Relaxed structures: Cmcm TaB(010) on P42/mnm TiO2(100)

4 cells of TaB(010) on 3 of TiO2(100), with [101] along [010]; the film is strained by +1.9% and −3.1% in the plane and +0.6% along its normal. The learned potential PET-MAD placed the film on the substrate, for up to three pairs of terminations. DFT then relaxed up to 6 Å on each side of the interface, with the rest of the substrate held and the rest of the film rigid, and the same atoms of each slab alone.

The interface (24 B, 48 O, 24 Ta and 24 Ti atoms), relaxed in r2SCAN+rVV10:
120
Lattice="0 4.5875 0 -8.8722 0 0 0 0 44.8" pbc="T T F"
O -5.917 1.715 6.954
O -2.959 1.715 6.954
O -0.002 1.715 6.954
Ti -7.397 2.211 7.929
Ti -4.44 2.211 7.929
Ti -1.482 2.211 7.929
O -8.87 3.413 8.711
O -5.912 3.413 8.711
O -2.955 3.413 8.711
O -7.392 1.005 9.297
O -4.435 1.005 9.297
O -1.478 1.005 9.297
Ti -5.925 4.555 10.171
Ti -2.967 4.555 10.171
Ti -0.01 4.555 10.171
O -7.394 3.74 11.066
O -4.437 3.74 11.066
O -1.479 3.74 11.066
O -5.914 1.45 11.58
O -2.957 1.45 11.58
O 0.001 1.45 11.58
Ti -7.394 2.294 12.484
Ti -4.436 2.294 12.484
Ti -1.479 2.294 12.484
O -5.915 3.192 13.382
O -2.957 3.192 13.382
O 0 3.192 13.382
O -7.394 0.898 13.88
O -4.436 0.898 13.88
O -1.479 0.898 13.88
Ti -5.915 0 14.778
Ti -2.957 0 14.778
Ti 0 0 14.778
O -7.394 3.689 15.676
O -4.436 3.689 15.676
O -1.479 3.689 15.676
O -5.915 1.396 16.174
O -2.957 1.396 16.174
O 0 1.396 16.174
Ti -7.394 2.294 17.072
Ti -4.436 2.294 17.072
Ti -1.479 2.294 17.072
O -5.915 3.192 17.97
O -2.957 3.192 17.97
O 0 3.192 17.97
O -7.394 0.898 18.468
O -4.436 0.898 18.468
O -1.479 0.898 18.468
Ti -5.915 0 19.366
Ti -2.957 0 19.366
Ti 0 0 19.366
O -7.394 3.687 20.287
O -4.436 3.679 20.272
O -1.478 3.681 20.276
O -8.85 1.377 20.81
O -5.934 1.373 20.812
O -2.957 1.364 20.816
Ti -4.477 2.282 21.598
Ti -1.434 2.28 21.608
Ti -7.398 2.39 21.695
O -5.88 3.224 22.587
O -2.956 3.232 22.575
O -0.03 3.218 22.599
O -7.401 1.015 23.223
O -4.436 1.034 23.164
O -1.469 1.024 23.16
Ti -2.952 4.558 23.774
Ti -8.863 0.049 23.935
Ti -5.92 0.065 23.897
O -7.369 3.572 24.803
O -4.297 3.97 25.093
O -1.633 3.962 25.091
Ta -7.386 2.706 26.548
Ta -2.949 2.94 26.592
Ta -5.12 0.476 26.681
Ta -0.798 0.483 26.702
B -7.393 0.478 27.468
B -2.959 0.587 27.502
B -5.191 2.758 27.474
B -0.721 2.751 27.486
B -6.303 3.923 28.414
B -8.495 1.628 28.471
B -4.067 1.674 28.461
B -1.853 3.933 28.461
Ta -6.288 1.638 29.224
Ta -1.849 1.652 29.228
Ta -8.5 3.931 29.217
Ta -4.074 3.949 29.221
Ta -8.506 1.643 31.057
Ta -4.074 1.645 31.056
Ta -6.286 3.939 31.058
Ta -1.851 3.943 31.057
B -6.288 1.646 31.791
B -1.852 1.646 31.791
B -8.506 3.94 31.791
B -4.07 3.94 31.791
B -5.179 0.5 32.84
B -0.743 0.5 32.84
B -7.397 2.794 32.84
B -2.961 2.794 32.84
Ta -7.397 0.5 33.576
Ta -2.961 0.5 33.576
Ta -5.179 2.794 33.576
Ta -0.743 2.794 33.576
Ta -5.18 0.499 35.381
Ta -0.744 0.499 35.381
Ta -7.398 2.793 35.381
Ta -2.962 2.793 35.381
B -7.399 0.5 36.144
B -2.963 0.5 36.144
B -5.181 2.794 36.144
B -0.745 2.794 36.144
B -8.509 1.647 37.116
B -4.073 1.647 37.116
B -6.291 3.941 37.116
B -1.855 3.941 37.116
Ta -6.29 1.648 37.892
Ta -1.854 1.648 37.892
Ta -8.508 3.942 37.892
Ta -4.072 3.942 37.892

The strained slab of Cmcm TaB(010) alone (24 B and 24 Ta atoms), relaxed in r2SCAN+rVV10:
48
Lattice="0 4.5875 0 -8.8722 0 0 0 0 25.6" pbc="T T F"
Ta -5.171 0.563 7.183
Ta -0.735 0.563 7.183
Ta -7.389 2.857 7.183
Ta -2.953 2.857 7.183
B -7.389 0.563 7.946
B -2.953 0.563 7.946
B -5.171 2.857 7.946
B -0.735 2.857 7.946
B -8.498 1.71 8.92
B -4.062 1.71 8.92
B -6.28 4.004 8.92
B -1.844 4.004 8.92
Ta -6.28 1.71 9.7
Ta -1.844 1.71 9.7
Ta -8.498 4.003 9.7
Ta -4.062 4.003 9.7
Ta -8.498 1.71 11.55
Ta -4.062 1.71 11.55
Ta -6.28 4.004 11.55
Ta -1.844 4.004 11.55
B -6.28 1.709 12.278
B -1.844 1.709 12.278
B -8.498 4.003 12.278
B -4.062 4.003 12.278
B -5.171 0.564 13.326
B -0.735 0.564 13.326
B -7.389 2.857 13.326
B -2.953 2.857 13.326
Ta -7.39 0.564 14.062
Ta -2.954 0.564 14.062
Ta -5.172 2.857 14.062
Ta -0.735 2.857 14.062
Ta -5.172 0.562 15.867
Ta -0.736 0.562 15.867
Ta -7.39 2.856 15.867
Ta -2.954 2.856 15.867
B -7.391 0.563 16.63
B -2.955 0.563 16.63
B -5.173 2.857 16.63
B -0.737 2.857 16.63
B -8.501 1.71 17.602
B -4.065 1.71 17.602
B -6.283 4.004 17.602
B -1.847 4.004 17.602
Ta -6.282 1.711 18.378
Ta -1.846 1.711 18.378
Ta -8.5 4.005 18.378
Ta -4.064 4.005 18.378

The interface (24 B, 48 O, 24 Ta and 24 Ti atoms), relaxed in r2SCAN+rVV10:
120
Lattice="0 4.5875 0 -8.8722 0 0 0 0 44.8" pbc="T T F"
O -5.917 1.715 7.061
O -2.959 1.715 7.061
O -0.002 1.715 7.061
Ti -7.397 2.211 8.036
Ti -4.44 2.211 8.036
Ti -1.482 2.211 8.036
O -8.87 3.413 8.817
O -5.912 3.413 8.817
O -2.955 3.413 8.817
O -7.392 1.005 9.404
O -4.435 1.005 9.404
O -1.478 1.005 9.404
Ti -5.925 4.555 10.277
Ti -2.967 4.555 10.277
Ti -0.01 4.555 10.277
O -7.394 3.74 11.172
O -4.437 3.74 11.172
O -1.479 3.74 11.172
O -5.914 1.45 11.686
O -2.957 1.45 11.686
O 0.001 1.45 11.686
Ti -7.394 2.294 12.591
Ti -4.436 2.294 12.591
Ti -1.479 2.294 12.591
O -5.915 3.192 13.489
O -2.957 3.192 13.489
O 0 3.192 13.489
O -7.394 0.898 13.987
O -4.436 0.898 13.987
O -1.479 0.898 13.987
Ti -5.915 0 14.884
Ti -2.957 0 14.884
Ti 0 0 14.884
O -7.394 3.689 15.783
O -4.436 3.689 15.783
O -1.479 3.689 15.783
O -5.915 1.396 16.28
O -2.957 1.396 16.28
O 0 1.396 16.28
Ti -7.394 2.294 17.178
Ti -4.436 2.294 17.178
Ti -1.479 2.294 17.178
O -5.915 3.192 18.076
O -2.957 3.192 18.076
O 0 3.192 18.076
O -7.394 0.898 18.574
O -4.436 0.898 18.574
O -1.479 0.898 18.574
Ti -5.915 0 19.472
Ti -2.957 0 19.472
Ti 0 0 19.472
O -4.446 3.654 20.342
O -1.466 3.655 20.337
O -7.4 3.68 20.381
O -5.945 1.368 20.904
O -2.956 1.314 20.953
O -8.857 1.363 20.951
Ti -4.485 2.237 21.652
Ti -1.402 2.34 21.749
Ti -7.431 2.39 21.863
O -2.933 3.286 22.5
O -5.916 3.241 22.629
O -0.027 3.268 22.701
O -4.522 1.001 23.238
O -7.325 1.029 23.411
O -1.474 1.078 23.353
Ti -3.038 0.028 23.713
Ti -5.851 4.398 24.149
Ti -8.82 0.32 24.241
O -4.258 3.498 24.634
O -7.535 3.488 24.968
O -1.709 3.884 25.168
B -6.7 3.313 26.155
B -4.465 1.047 26.331
B -8.847 1.06 26.34
B -2.27 3.209 26.295
Ta -4.51 3.326 26.656
Ta -0.036 3.317 26.751
Ta -2.25 0.973 26.852
Ta -6.66 1.068 26.916
Ta -6.69 3.357 28.647
Ta -4.473 1.061 28.695
Ta -0.037 1.051 28.686
Ta -2.265 3.345 28.66
B -6.694 1.049 29.393
B -2.26 1.046 29.367
B -4.477 3.349 29.391
B -0.045 3.343 29.35
B -7.801 2.201 30.468
B -3.368 2.207 30.483
B -5.588 4.484 30.48
B -1.152 4.485 30.469
Ta -5.585 2.193 31.208
Ta -1.15 2.196 31.205
Ta -7.804 4.485 31.205
Ta -3.365 4.495 31.208
Ta -7.807 2.195 33.013
Ta -3.371 2.195 33.013
Ta -5.589 4.489 33.013
Ta -1.153 4.489 33.013
B -5.588 2.195 33.732
B -1.152 2.195 33.732
B -7.806 4.489 33.732
B -3.37 4.489 33.732
B -4.479 1.048 34.825
B -0.043 1.048 34.825
B -6.697 3.342 34.825
B -2.261 3.342 34.825
Ta -6.696 1.047 35.508
Ta -2.26 1.047 35.508
Ta -4.478 3.34 35.508
Ta -0.042 3.34 35.508
Ta -4.476 1.047 37.408
Ta -0.04 1.047 37.408
Ta -6.694 3.341 37.408
Ta -2.258 3.341 37.408
B -6.694 1.048 37.792
B -2.258 1.048 37.792
B -4.476 3.341 37.792
B -0.04 3.341 37.792

The strained slab of Cmcm TaB(010) alone (24 B and 24 Ta atoms), relaxed in r2SCAN+rVV10:
48
Lattice="0 4.5875 0 -8.8722 0 0 0 0 25.6" pbc="T T F"
B -4.486 1.03 7.018
B -0.05 1.03 7.018
B -6.705 3.324 7.018
B -2.268 3.324 7.018
Ta -6.705 1.03 7.471
Ta -2.269 1.03 7.471
Ta -4.487 3.324 7.471
Ta -0.051 3.324 7.471
Ta -4.487 1.03 9.393
Ta -0.051 1.03 9.393
Ta -6.705 3.324 9.393
Ta -2.269 3.324 9.393
B -6.705 1.03 10.055
B -2.269 1.03 10.055
B -4.487 3.324 10.055
B -0.051 3.324 10.055
B -7.814 2.177 11.181
B -3.378 2.177 11.181
B -5.596 4.471 11.181
B -1.16 4.471 11.181
Ta -5.596 2.177 11.902
Ta -1.16 2.177 11.902
Ta -7.814 4.471 11.902
Ta -3.378 4.471 11.902
Ta -7.814 2.177 13.71
Ta -3.378 2.177 13.71
Ta -5.596 4.471 13.71
Ta -1.16 4.471 13.71
B -5.596 2.177 14.43
B -1.16 2.177 14.43
B -7.814 4.471 14.43
B -3.378 4.471 14.43
B -4.487 1.03 15.523
B -0.05 1.03 15.523
B -6.705 3.324 15.523
B -2.268 3.324 15.523
Ta -6.704 1.029 16.205
Ta -2.267 1.029 16.205
Ta -4.486 3.322 16.205
Ta -0.049 3.322 16.205
Ta -4.484 1.029 18.106
Ta -0.048 1.029 18.106
Ta -6.702 3.323 18.106
Ta -2.266 3.323 18.106
B -6.701 1.03 18.489
B -2.265 1.03 18.489
B -4.483 3.323 18.489
B -0.047 3.323 18.489
